Relaxed structures from a DFT study of AsH3 adsorbed on Mo(110), with half a layer of O in threefold hollows (2×1)

They can include metastable forms and reference structures, such as a clean host or a free molecule. Learned potentials proposed many of the starting structures, and made any amorphous part.

A slab (AsH3Mo64O8), relaxed in r2SCAN+rVV10 with the first 32 atoms held:
76
Lattice="10.8912 0 0 -3.6304 10.2683 0 0 0 25" pbc="T T F"
Mo 0.908 1.284 5
Mo 3.63 1.284 5
Mo 6.353 1.284 5
Mo 9.076 1.284 5
Mo 0 3.851 5
Mo 2.723 3.851 5
Mo 5.446 3.851 5
Mo 8.168 3.851 5
Mo -0.908 6.418 5
Mo 1.815 6.418 5
Mo 4.538 6.418 5
Mo 7.261 6.418 5
Mo -1.815 8.985 5
Mo 0.908 8.985 5
Mo 3.63 8.985 5
Mo 6.353 8.985 5
Mo 0 0 7.223
Mo 2.723 0 7.223
Mo 5.446 0 7.223
Mo 8.168 0 7.223
Mo -0.908 2.567 7.223
Mo 1.815 2.567 7.223
Mo 4.538 2.567 7.223
Mo 7.261 2.567 7.223
Mo -1.815 5.134 7.223
Mo 0.908 5.134 7.223
Mo 3.63 5.134 7.223
Mo 6.353 5.134 7.223
Mo -2.723 7.701 7.223
Mo 0 7.701 7.223
Mo 2.723 7.701 7.223
Mo 5.446 7.701 7.223
Mo 3.609 1.298 9.43
Mo 9.058 1.296 9.431
Mo 2.703 3.863 9.428
Mo 8.157 3.867 9.438
Mo 1.798 6.433 9.423
Mo 7.256 6.424 9.441
Mo 0.891 9.012 9.421
Mo 6.332 9 9.427
Mo 0.896 1.292 9.489
Mo 6.349 1.292 9.481
Mo -0.017 3.87 9.494
Mo 5.437 3.856 9.48
Mo -0.901 6.433 9.473
Mo 4.533 6.424 9.48
Mo -1.822 8.995 9.481
Mo 3.624 8.992 9.482
Mo 5.331 0.077 11.629
Mo 10.777 0.075 11.636
Mo 4.414 2.643 11.626
Mo 9.868 2.65 11.64
Mo 3.503 5.217 11.629
Mo 2.62 7.781 11.62
Mo 8.059 7.786 11.613
Mo 1.825 2.532 11.699
Mo 7.263 2.525 11.686
Mo 0.919 5.104 11.688
Mo 6.334 5.098 11.672
Mo 8.93 5.164 11.746
Mo 0.015 7.666 11.674
Mo 5.461 7.669 11.695
Mo -0.895 10.235 11.7
Mo 4.556 10.235 11.699
O 1.292 0.904 12.818
O 6.741 0.901 12.812
O 0.408 3.473 12.828
O 5.835 3.463 12.812
O 4.939 6.039 12.816
O -1.418 8.603 12.807
O 4.024 8.611 12.812
O -0.388 6.095 12.854
As 8.378 5.002 14.322
H 7.212 4.309 14.97
H -1.384 4.39 15.109
H 8.309 6.316 15.055

A slab (AsH3Mo64O8), relaxed in r2SCAN+rVV10 with the first 32 atoms held:
76
Lattice="10.8912 0 0 -3.6304 10.2683 0 0 0 25" pbc="T T F"
Mo 0.908 1.284 5
Mo 3.63 1.284 5
Mo 6.353 1.284 5
Mo 9.076 1.284 5
Mo 0 3.851 5
Mo 2.723 3.851 5
Mo 5.446 3.851 5
Mo 8.168 3.851 5
Mo -0.908 6.418 5
Mo 1.815 6.418 5
Mo 4.538 6.418 5
Mo 7.261 6.418 5
Mo -1.815 8.985 5
Mo 0.908 8.985 5
Mo 3.63 8.985 5
Mo 6.353 8.985 5
Mo 0 0 7.223
Mo 2.723 0 7.223
Mo 5.446 0 7.223
Mo 8.168 0 7.223
Mo -0.908 2.567 7.223
Mo 1.815 2.567 7.223
Mo 4.538 2.567 7.223
Mo 7.261 2.567 7.223
Mo -1.815 5.134 7.223
Mo 0.908 5.134 7.223
Mo 3.63 5.134 7.223
Mo 6.353 5.134 7.223
Mo -2.723 7.701 7.223
Mo 0 7.701 7.223
Mo 2.723 7.701 7.223
Mo 5.446 7.701 7.223
Mo 3.606 1.29 9.423
Mo 9.059 1.3 9.431
Mo 2.704 3.863 9.424
Mo 8.146 3.869 9.445
Mo 1.8 6.431 9.429
Mo 7.239 6.427 9.444
Mo 0.89 9.003 9.427
Mo 6.332 9.002 9.423
Mo 0.9 1.293 9.485
Mo 6.35 1.291 9.479
Mo -0.011 3.865 9.492
Mo 5.431 3.852 9.469
Mo -0.906 6.427 9.483
Mo 4.543 6.418 9.487
Mo -1.822 8.992 9.477
Mo 3.625 8.993 9.482
Mo 5.339 0.081 11.632
Mo 10.786 0.08 11.636
Mo 9.883 2.645 11.642
Mo 4.427 2.651 11.607
Mo 3.539 5.223 11.629
Mo 8.995 5.207 11.648
Mo 2.621 7.785 11.625
Mo 8.062 7.817 11.607
Mo 1.833 2.536 11.695
Mo 7.269 2.529 11.692
Mo 0.943 5.105 11.696
Mo 0.025 7.669 11.693
Mo 5.458 7.678 11.692
Mo -0.887 10.239 11.697
Mo 4.559 10.242 11.694
Mo 6.411 5.131 11.785
O 1.307 0.912 12.817
O 6.755 0.904 12.814
O 5.804 3.406 12.826
O 0.409 3.485 12.822
O -0.467 6.052 12.827
O 4.911 6.07 12.841
O -1.401 8.606 12.816
O 4.033 8.623 12.812
As 7.509 5.338 14.284
H 8.909 5.426 14.823
H 6.925 6.52 15.01
H 6.99 4.214 15.142

A slab (AsH3Mo64O8), relaxed in r2SCAN+rVV10 with the first 32 atoms held:
76
Lattice="10.8912 0 0 -3.6304 10.2683 0 0 0 25" pbc="T T F"
Mo 0.908 1.284 5
Mo 3.63 1.284 5
Mo 6.353 1.284 5
Mo 9.076 1.284 5
Mo 0 3.851 5
Mo 2.723 3.851 5
Mo 5.446 3.851 5
Mo 8.168 3.851 5
Mo -0.908 6.418 5
Mo 1.815 6.418 5
Mo 4.538 6.418 5
Mo 7.261 6.418 5
Mo -1.815 8.985 5
Mo 0.908 8.985 5
Mo 3.63 8.985 5
Mo 6.353 8.985 5
Mo 0 0 7.223
Mo 2.723 0 7.223
Mo 5.446 0 7.223
Mo 8.168 0 7.223
Mo -0.908 2.567 7.223
Mo 1.815 2.567 7.223
Mo 4.538 2.567 7.223
Mo 7.261 2.567 7.223
Mo -1.815 5.134 7.223
Mo 0.908 5.134 7.223
Mo 3.63 5.134 7.223
Mo 6.353 5.134 7.223
Mo -2.723 7.701 7.223
Mo 0 7.701 7.223
Mo 2.723 7.701 7.223
Mo 5.446 7.701 7.223
Mo 3.612 1.296 9.431
Mo 9.054 1.298 9.43
Mo 2.711 3.867 9.438
Mo 8.148 3.863 9.427
Mo 1.811 6.424 9.441
Mo 7.244 6.433 9.423
Mo 0.887 9 9.427
Mo 6.337 9.012 9.421
Mo 0.904 1.292 9.48
Mo 6.341 1.292 9.489
Mo -0.009 3.856 9.48
Mo 5.429 3.87 9.494
Mo -0.913 6.424 9.48
Mo 4.545 6.433 9.473
Mo -1.822 8.992 9.482
Mo 3.623 8.995 9.481
Mo 5.331 0.075 11.636
Mo 10.776 0.077 11.629
Mo 4.423 2.65 11.641
Mo 9.86 2.643 11.627
Mo 8.949 5.217 11.629
Mo 2.613 7.786 11.613
Mo 8.065 7.781 11.62
Mo 1.817 2.525 11.686
Mo 7.271 2.532 11.7
Mo 0.888 5.098 11.672
Mo 6.365 5.104 11.688
Mo 3.485 5.165 11.746
Mo 0.016 7.669 11.696
Mo 5.46 7.666 11.673
Mo -0.89 10.235 11.699
Mo 4.551 10.235 11.7
O 1.295 0.902 12.812
O 6.738 0.904 12.818
O 0.389 3.463 12.811
O 5.853 3.473 12.829
O -0.507 6.039 12.816
O -1.422 8.611 12.812
O 4.027 8.603 12.807
O 5.057 6.094 12.854
As 2.93 5.007 14.322
H 1.762 4.318 14.969
H 4.056 4.394 15.11
H 2.864 6.323 15.051

A slab (AsH3Mo64O8), relaxed in r2SCAN+rVV10 with the first 32 atoms held:
76
Lattice="10.8912 0 0 -3.6304 10.2683 0 0 0 25" pbc="T T F"
Mo 0.908 1.284 5
Mo 3.63 1.284 5
Mo 6.353 1.284 5
Mo 9.076 1.284 5
Mo 0 3.851 5
Mo 2.723 3.851 5
Mo 5.446 3.851 5
Mo 8.168 3.851 5
Mo -0.908 6.418 5
Mo 1.815 6.418 5
Mo 4.538 6.418 5
Mo 7.261 6.418 5
Mo -1.815 8.985 5
Mo 0.908 8.985 5
Mo 3.63 8.985 5
Mo 6.353 8.985 5
Mo 0 0 7.223
Mo 2.723 0 7.223
Mo 5.446 0 7.223
Mo 8.168 0 7.223
Mo -0.908 2.567 7.223
Mo 1.815 2.567 7.223
Mo 4.538 2.567 7.223
Mo 7.261 2.567 7.223
Mo -1.815 5.134 7.223
Mo 0.908 5.134 7.223
Mo 3.63 5.134 7.223
Mo 6.353 5.134 7.223
Mo -2.723 7.701 7.223
Mo 0 7.701 7.223
Mo 2.723 7.701 7.223
Mo 5.446 7.701 7.223
Mo 3.61 1.299 9.426
Mo 9.058 1.304 9.425
Mo 2.704 3.864 9.43
Mo 8.148 3.865 9.429
Mo 1.801 6.435 9.438
Mo 7.242 6.431 9.429
Mo 0.895 8.995 9.436
Mo 6.335 8.999 9.427
Mo 0.901 1.291 9.483
Mo 6.347 1.293 9.481
Mo -0.003 3.86 9.482
Mo 5.437 3.859 9.487
Mo -0.913 6.425 9.482
Mo 4.526 6.432 9.49
Mo -1.82 8.992 9.482
Mo 3.628 8.992 9.487
Mo 5.336 0.093 11.613
Mo 10.787 0.079 11.625
Mo 4.427 2.645 11.637
Mo 9.871 2.646 11.63
Mo 3.519 5.21 11.629
Mo 8.957 5.206 11.627
Mo 8.05 7.785 11.63
Mo 1.833 2.535 11.697
Mo 7.277 2.537 11.699
Mo 0.918 5.097 11.69
Mo 6.369 5.101 11.699
Mo 0.002 7.669 11.687
Mo 5.466 7.671 11.692
Mo 2.6 7.758 11.691
Mo -0.89 10.239 11.695
Mo 4.558 10.24 11.687
O 1.304 0.912 12.812
O 6.752 0.908 12.808
O 0.394 3.476 12.811
O 5.835 3.478 12.817
O -0.524 6.033 12.805
O 4.939 6.045 12.817
O -1.414 8.613 12.813
O 4.088 8.641 12.825
H 1.575 8.122 13.57
H 3.007 6.648 14.481
H 0.897 6.613 15.037
As 2.007 7.651 15.028

A slab (AsH3Mo64O8), relaxed in r2SCAN+rVV10 with the first 32 atoms held:
76
Lattice="10.8912 0 0 -3.6304 10.2683 0 0 0 25" pbc="T T F"
Mo 0.908 1.284 5
Mo 3.63 1.284 5
Mo 6.353 1.284 5
Mo 9.076 1.284 5
Mo 0 3.851 5
Mo 2.723 3.851 5
Mo 5.446 3.851 5
Mo 8.168 3.851 5
Mo -0.908 6.418 5
Mo 1.815 6.418 5
Mo 4.538 6.418 5
Mo 7.261 6.418 5
Mo -1.815 8.985 5
Mo 0.908 8.985 5
Mo 3.63 8.985 5
Mo 6.353 8.985 5
Mo 0 0 7.223
Mo 2.723 0 7.223
Mo 5.446 0 7.223
Mo 8.168 0 7.223
Mo -0.908 2.567 7.223
Mo 1.815 2.567 7.223
Mo 4.538 2.567 7.223
Mo 7.261 2.567 7.223
Mo -1.815 5.134 7.223
Mo 0.908 5.134 7.223
Mo 3.63 5.134 7.223
Mo 6.353 5.134 7.223
Mo -2.723 7.701 7.223
Mo 0 7.701 7.223
Mo 2.723 7.701 7.223
Mo 5.446 7.701 7.223
Mo 9.059 1.29 9.393
Mo 8.152 3.868 9.409
Mo 1.81 6.431 9.445
Mo 7.24 6.441 9.414
Mo 0.89 9.007 9.435
Mo 6.336 9.002 9.41
Mo 0.89 1.285 9.461
Mo 3.602 1.306 9.47
Mo 6.34 1.29 9.489
Mo 0.002 3.855 9.474
Mo 2.721 3.855 9.479
Mo 5.429 3.878 9.499
Mo -0.918 6.432 9.474
Mo 4.539 6.44 9.469
Mo -1.825 8.992 9.476
Mo 3.623 8.997 9.475
Mo 10.785 0.107 11.596
Mo 9.86 2.635 11.583
Mo 8.953 5.234 11.61
Mo 2.594 7.796 11.641
Mo 8.06 7.79 11.62
Mo 5.361 0.07 11.667
Mo 7.296 2.527 11.663
Mo 0.855 5.131 11.686
Mo 6.36 5.093 11.667
Mo -0.013 7.705 11.688
Mo 5.455 7.654 11.665
Mo 4.552 10.219 11.669
Mo -0.933 10.266 11.707
Mo 1.795 2.585 11.782
Mo 4.465 2.626 11.762
Mo 3.504 5.2 11.75
O 1.251 0.868 12.844
H 4.151 0.921 12.825
O 6.816 0.892 12.813
O 0.236 3.515 12.801
O -0.545 6.088 12.807
O 5.062 6.075 12.847
H 2.318 6.196 12.784
O -1.443 8.613 12.816
O 4.056 8.606 12.804
O 6.053 3.493 12.865
H 1.997 2.923 13.775
As 3.4 3.605 13.825

A slab (AsH3Mo64O8), relaxed in rev-vdW-DF2 with the first 32 atoms held:
76
Lattice="10.9054 0 0 -3.6351 10.2817 0 0 0 25.0325" pbc="T T F"
Mo 0.909 1.286 5.006
Mo 3.635 1.286 5.006
Mo 6.361 1.286 5.006
Mo 9.088 1.286 5.006
Mo 0 3.856 5.006
Mo 2.727 3.856 5.006
Mo 5.453 3.856 5.006
Mo 8.179 3.856 5.006
Mo -0.909 6.426 5.006
Mo 1.817 6.426 5.006
Mo 4.544 6.426 5.006
Mo 7.27 6.426 5.006
Mo -1.817 8.997 5.006
Mo 0.909 8.997 5.006
Mo 3.635 8.997 5.006
Mo 6.361 8.997 5.006
Mo 0 0 7.232
Mo 2.727 0 7.232
Mo 5.453 0 7.232
Mo 8.179 0 7.232
Mo -0.909 2.57 7.232
Mo 1.817 2.57 7.232
Mo 4.544 2.57 7.232
Mo 7.27 2.57 7.232
Mo -1.817 5.141 7.232
Mo 0.909 5.141 7.232
Mo 3.635 5.141 7.232
Mo 6.361 5.141 7.232
Mo -2.727 7.711 7.232
Mo 0 7.711 7.232
Mo 2.727 7.711 7.232
Mo 5.453 7.711 7.232
Mo 3.613 1.301 9.438
Mo 9.069 1.313 9.432
Mo 2.707 3.868 9.443
Mo 8.156 3.871 9.44
Mo 1.804 6.444 9.45
Mo 7.248 6.439 9.438
Mo 6.343 9.013 9.434
Mo 0.901 1.293 9.495
Mo 6.353 1.296 9.493
Mo -0.005 3.865 9.492
Mo 5.439 3.864 9.501
Mo -0.92 6.431 9.491
Mo 4.527 6.445 9.504
Mo -1.824 9.003 9.493
Mo 0.903 9.004 9.451
Mo 3.639 9.009 9.487
Mo 5.341 0.089 11.63
Mo 10.798 0.088 11.635
Mo 9.878 2.654 11.644
Mo 8.961 5.225 11.642
Mo 8.049 7.8 11.644
Mo 1.827 2.544 11.709
Mo 7.275 2.545 11.71
Mo 4.426 2.651 11.653
Mo 0.902 5.105 11.696
Mo 6.364 5.112 11.709
Mo 3.517 5.23 11.653
Mo -0.027 7.68 11.683
Mo 5.455 7.688 11.698
Mo -0.9 10.255 11.706
Mo 4.55 10.254 11.683
Mo 2.575 7.744 11.764
O 1.307 0.914 12.836
O 6.762 0.908 12.831
O 0.392 3.477 12.836
O 5.843 3.48 12.841
O -0.517 6.043 12.837
O -1.416 8.621 12.839
O 4.957 6.052 12.851
O 4.152 8.68 12.874
As 2.058 7.51 14.36
H 0.927 6.732 15.006
H 3.233 6.944 15.144
H 1.912 8.814 15.131

A slab (AsH3Mo64O8), relaxed in vdW-DF2 with the first 32 atoms held:
76
Lattice="11.1831 0 0 -3.7277 10.5435 0 0 0 25.67" pbc="T T F"
Mo 0.932 1.318 5.134
Mo 3.727 1.318 5.134
Mo 6.523 1.318 5.134
Mo 9.319 1.318 5.134
Mo 0 3.954 5.134
Mo 2.796 3.954 5.134
Mo 5.592 3.954 5.134
Mo 8.387 3.954 5.134
Mo -0.932 6.59 5.134
Mo 1.864 6.59 5.134
Mo 4.66 6.59 5.134
Mo 7.456 6.59 5.134
Mo -1.864 9.226 5.134
Mo 0.932 9.226 5.134
Mo 3.727 9.226 5.134
Mo 6.523 9.226 5.134
Mo 0 0 7.417
Mo 2.796 0 7.417
Mo 5.592 0 7.417
Mo 8.387 0 7.417
Mo -0.932 2.636 7.417
Mo 1.864 2.636 7.417
Mo 4.66 2.636 7.417
Mo 7.456 2.636 7.417
Mo -1.864 5.272 7.417
Mo 0.932 5.272 7.417
Mo 3.727 5.272 7.417
Mo 6.523 5.272 7.417
Mo -2.796 7.907 7.417
Mo 0 7.907 7.417
Mo 2.796 7.907 7.417
Mo 5.592 7.907 7.417
Mo 0.927 1.325 9.738
Mo 3.705 1.335 9.678
Mo 6.519 1.33 9.736
Mo 9.3 1.347 9.672
Mo 0 3.964 9.736
Mo 2.776 3.967 9.682
Mo 5.582 3.961 9.744
Mo 8.364 3.972 9.682
Mo -0.938 6.596 9.735
Mo 1.851 6.612 9.693
Mo 4.646 6.61 9.747
Mo 7.433 6.604 9.679
Mo -1.867 9.233 9.735
Mo 0.928 9.234 9.693
Mo 3.732 9.236 9.739
Mo 6.505 9.244 9.675
Mo 5.461 0.091 11.927
Mo 11.059 0.09 11.932
Mo 10.114 2.717 11.942
Mo 3.587 5.359 11.943
Mo 9.174 5.355 11.943
Mo 8.238 7.993 11.942
Mo 1.894 2.593 12.013
Mo 7.481 2.597 12.015
Mo 4.526 2.712 11.951
Mo 0.943 5.218 11.998
Mo 6.544 5.229 12.013
Mo -0.007 7.859 11.983
Mo 5.616 7.871 11.999
Mo -0.902 10.502 12.008
Mo 4.689 10.506 11.987
Mo 2.619 7.932 12.076
O 1.34 0.923 13.133
O 6.932 0.919 13.128
O 0.399 3.551 13.133
O 5.986 3.556 13.139
O -0.529 6.185 13.135
O 5.075 6.194 13.144
O -1.453 8.826 13.133
O 4.252 8.893 13.166
As 2.167 7.695 14.858
H 1.069 6.915 15.573
H 3.365 7.16 15.636
H 2.018 9.005 15.627

A slab (AsH3Mo64O8), relaxed in RPBE with the first 32 atoms held:
76
Lattice="10.9969 0 0 -3.6656 10.3679 0 0 0 25.2425" pbc="T T F"
Mo 0.917 1.297 5.048
Mo 3.665 1.297 5.048
Mo 6.415 1.297 5.048
Mo 9.164 1.297 5.048
Mo 0 3.888 5.048
Mo 2.749 3.888 5.048
Mo 5.499 3.888 5.048
Mo 8.247 3.888 5.048
Mo -0.917 6.48 5.048
Mo 1.833 6.48 5.048
Mo 4.582 6.48 5.048
Mo 7.331 6.48 5.048
Mo -1.833 9.072 5.048
Mo 0.917 9.072 5.048
Mo 3.665 9.072 5.048
Mo 6.415 9.072 5.048
Mo 0 0 7.293
Mo 2.749 0 7.293
Mo 5.499 0 7.293
Mo 8.247 0 7.293
Mo -0.917 2.592 7.293
Mo 1.833 2.592 7.293
Mo 4.582 2.592 7.293
Mo 7.331 2.592 7.293
Mo -1.833 5.184 7.293
Mo 0.917 5.184 7.293
Mo 3.665 5.184 7.293
Mo 6.415 5.184 7.293
Mo -2.749 7.776 7.293
Mo 0 7.776 7.293
Mo 2.749 7.776 7.293
Mo 5.499 7.776 7.293
Mo 3.644 1.312 9.518
Mo 9.145 1.324 9.512
Mo 2.729 3.902 9.524
Mo 8.224 3.904 9.519
Mo 1.819 6.5 9.535
Mo 7.309 6.494 9.517
Mo 0.913 9.078 9.536
Mo 6.395 9.09 9.514
Mo 0.91 1.304 9.574
Mo 6.407 1.307 9.573
Mo -0.004 3.897 9.572
Mo 5.486 3.896 9.581
Mo -0.926 6.486 9.571
Mo 4.565 6.5 9.585
Mo -1.838 9.079 9.572
Mo 3.669 9.084 9.574
Mo 5.388 0.094 11.723
Mo 10.893 0.091 11.725
Mo 4.466 2.672 11.744
Mo 9.964 2.677 11.734
Mo 3.546 5.281 11.746
Mo 9.038 5.268 11.73
Mo 8.118 7.867 11.732
Mo 1.844 2.559 11.806
Mo 7.337 2.561 11.806
Mo 0.908 5.142 11.797
Mo 6.418 5.149 11.804
Mo -0.025 7.737 11.786
Mo 5.504 7.75 11.793
Mo -0.907 10.336 11.802
Mo 4.592 10.336 11.781
Mo 2.596 7.802 11.885
O 1.324 0.914 12.941
O 6.826 0.912 12.936
O 0.399 3.496 12.943
O 5.893 3.502 12.946
O -0.525 6.083 12.942
O -1.425 8.687 12.943
O 5.011 6.097 12.955
O 4.205 8.752 12.985
As 2.086 7.589 14.55
H 0.953 6.832 15.219
H 1.949 8.894 15.324
H 3.244 7.019 15.358

A slab (AsH3Mo64O8), relaxed in rev-vdW-DF2 with the first 32 atoms held:
76
Lattice="10.9054 0 0 -3.6351 10.2817 0 0 0 25.0325" pbc="T T F"
Mo 0.909 1.286 5.006
Mo 3.635 1.286 5.006
Mo 6.361 1.286 5.006
Mo 9.088 1.286 5.006
Mo 0 3.856 5.006
Mo 2.727 3.856 5.006
Mo 5.453 3.856 5.006
Mo 8.179 3.856 5.006
Mo -0.909 6.426 5.006
Mo 1.817 6.426 5.006
Mo 4.544 6.426 5.006
Mo 7.27 6.426 5.006
Mo -1.817 8.997 5.006
Mo 0.909 8.997 5.006
Mo 3.635 8.997 5.006
Mo 6.361 8.997 5.006
Mo 0 0 7.232
Mo 2.727 0 7.232
Mo 5.453 0 7.232
Mo 8.179 0 7.232
Mo -0.909 2.57 7.232
Mo 1.817 2.57 7.232
Mo 4.544 2.57 7.232
Mo 7.27 2.57 7.232
Mo -1.817 5.141 7.232
Mo 0.909 5.141 7.232
Mo 3.635 5.141 7.232
Mo 6.361 5.141 7.232
Mo -2.727 7.711 7.232
Mo 0 7.711 7.232
Mo 2.727 7.711 7.232
Mo 5.453 7.711 7.232
Mo 9.068 1.292 9.404
Mo 8.16 3.874 9.42
Mo 7.247 6.45 9.425
Mo 0.889 9.019 9.446
Mo 6.342 9.015 9.421
Mo 0.893 1.287 9.474
Mo 3.605 1.309 9.48
Mo 6.346 1.292 9.5
Mo 0.002 3.858 9.486
Mo 2.723 3.861 9.49
Mo 5.434 3.882 9.508
Mo -0.919 6.439 9.486
Mo 1.811 6.44 9.456
Mo 4.542 6.446 9.48
Mo -1.828 9.004 9.489
Mo 3.625 9.008 9.487
Mo 10.793 0.113 11.612
Mo 9.87 2.649 11.598
Mo 8.96 5.251 11.623
Mo 8.065 7.812 11.634
Mo 2.693 0.006 11.72
Mo 5.369 0.072 11.678
Mo 7.301 2.536 11.674
Mo 0.849 5.145 11.699
Mo 6.359 5.106 11.678
Mo -0.021 7.722 11.7
Mo 5.454 7.67 11.674
Mo 2.594 7.811 11.658
Mo 4.552 10.237 11.679
Mo 1.792 2.596 11.8
Mo 4.475 2.634 11.769
Mo 3.511 5.209 11.765
H 4.15 0.931 12.837
O 6.829 0.896 12.836
O 0.24 3.524 12.829
O -0.546 6.097 12.831
H 2.313 6.192 12.805
O -1.44 8.629 12.841
O 4.067 8.62 12.829
O 1.249 0.873 12.869
O 6.063 3.503 12.891
O 5.068 6.087 12.873
H 2.001 2.921 13.79
As 3.424 3.611 13.855

A slab (AsH3Mo64O8), relaxed in vdW-DF2 with the first 32 atoms held:
76
Lattice="11.1831 0 0 -3.7277 10.5435 0 0 0 25.67" pbc="T T F"
Mo 0.932 1.318 5.134
Mo 3.727 1.318 5.134
Mo 6.523 1.318 5.134
Mo 9.319 1.318 5.134
Mo 0 3.954 5.134
Mo 2.796 3.954 5.134
Mo 5.592 3.954 5.134
Mo 8.387 3.954 5.134
Mo -0.932 6.59 5.134
Mo 1.864 6.59 5.134
Mo 4.66 6.59 5.134
Mo 7.456 6.59 5.134
Mo -1.864 9.226 5.134
Mo 0.932 9.226 5.134
Mo 3.727 9.226 5.134
Mo 6.523 9.226 5.134
Mo 0 0 7.417
Mo 2.796 0 7.417
Mo 5.592 0 7.417
Mo 8.387 0 7.417
Mo -0.932 2.636 7.417
Mo 1.864 2.636 7.417
Mo 4.66 2.636 7.417
Mo 7.456 2.636 7.417
Mo -1.864 5.272 7.417
Mo 0.932 5.272 7.417
Mo 3.727 5.272 7.417
Mo 6.523 5.272 7.417
Mo -2.796 7.907 7.417
Mo 0 7.907 7.417
Mo 2.796 7.907 7.417
Mo 5.592 7.907 7.417
Mo 9.299 1.327 9.642
Mo 0.917 1.321 9.718
Mo 3.699 1.342 9.725
Mo 6.508 1.328 9.746
Mo 0.007 3.958 9.727
Mo 2.796 3.957 9.734
Mo 8.37 3.973 9.661
Mo -0.941 6.605 9.725
Mo 1.862 6.606 9.698
Mo 4.662 6.613 9.726
Mo 7.432 6.616 9.661
Mo -1.871 9.233 9.731
Mo 0.914 9.248 9.686
Mo 3.721 9.24 9.732
Mo 6.505 9.247 9.66
Mo 5.574 3.983 9.757
Mo 11.055 0.116 11.905
Mo 10.107 2.704 11.896
Mo 9.172 5.388 11.914
Mo 8.258 8.003 11.928
Mo 5.495 0.062 11.977
Mo 7.502 2.589 11.976
Mo 6.542 5.226 11.975
Mo 0.886 5.258 11.987
Mo -0.004 7.908 11.996
Mo 5.613 7.856 11.975
Mo 2.643 8.005 11.962
Mo -0.95 10.535 12.018
Mo 4.681 10.488 11.978
Mo 1.863 2.655 12.104
Mo 4.56 2.701 12.088
Mo 3.583 5.326 12.077
H 4.267 0.915 13.144
O 6.998 0.907 13.133
O 0.242 3.597 13.115
O -0.551 6.238 13.12
H 2.42 6.376 13.119
O -1.483 8.832 13.136
O 4.176 8.831 13.126
O 1.278 0.885 13.159
O 6.225 3.585 13.192
O 5.209 6.234 13.167
H 2.112 3.014 14.181
As 3.535 3.701 14.264

A slab (AsH3Mo64O8), relaxed in RPBE with the first 32 atoms held:
76
Lattice="10.9969 0 0 -3.6656 10.3679 0 0 0 25.2425" pbc="T T F"
Mo 0.917 1.297 5.048
Mo 3.665 1.297 5.048
Mo 6.415 1.297 5.048
Mo 9.164 1.297 5.048
Mo 0 3.888 5.048
Mo 2.749 3.888 5.048
Mo 5.499 3.888 5.048
Mo 8.247 3.888 5.048
Mo -0.917 6.48 5.048
Mo 1.833 6.48 5.048
Mo 4.582 6.48 5.048
Mo 7.331 6.48 5.048
Mo -1.833 9.072 5.048
Mo 0.917 9.072 5.048
Mo 3.665 9.072 5.048
Mo 6.415 9.072 5.048
Mo 0 0 7.293
Mo 2.749 0 7.293
Mo 5.499 0 7.293
Mo 8.247 0 7.293
Mo -0.917 2.592 7.293
Mo 1.833 2.592 7.293
Mo 4.582 2.592 7.293
Mo 7.331 2.592 7.293
Mo -1.833 5.184 7.293
Mo 0.917 5.184 7.293
Mo 3.665 5.184 7.293
Mo 6.415 5.184 7.293
Mo -2.749 7.776 7.293
Mo 0 7.776 7.293
Mo 2.749 7.776 7.293
Mo 5.499 7.776 7.293
Mo 9.143 1.303 9.482
Mo 8.228 3.907 9.499
Mo 1.828 6.492 9.538
Mo 7.308 6.506 9.504
Mo 0.897 9.094 9.528
Mo 6.395 9.092 9.499
Mo 0.899 1.298 9.553
Mo 3.635 1.32 9.564
Mo 6.399 1.303 9.581
Mo 0.003 3.892 9.565
Mo 2.746 3.892 9.575
Mo 5.481 3.916 9.591
Mo -0.926 6.494 9.566
Mo 4.583 6.502 9.56
Mo -1.842 9.08 9.569
Mo 3.656 9.083 9.567
Mo 10.887 0.117 11.701
Mo 9.955 2.672 11.688
Mo 9.039 5.297 11.711
Mo 8.136 7.879 11.725
Mo 5.416 0.074 11.773
Mo 7.363 2.554 11.77
Mo 6.414 5.145 11.773
Mo 0.857 5.18 11.8
Mo 5.501 7.73 11.769
Mo -0.02 7.779 11.798
Mo 2.619 7.872 11.751
Mo 4.589 10.319 11.775
Mo -0.951 10.366 11.819
Mo 1.81 2.611 11.908
Mo 4.512 2.656 11.875
Mo 3.543 5.248 11.867
H 4.192 0.935 12.92
O 6.893 0.897 12.942
O 0.236 3.54 12.935
O -0.546 6.138 12.937
H 2.339 6.237 12.891
O -1.447 8.689 12.947
O 4.106 8.686 12.932
O 1.259 0.864 12.978
O 6.13 3.53 12.999
O 5.126 6.138 12.979
H 2.026 2.953 13.905
As 3.449 3.64 13.971
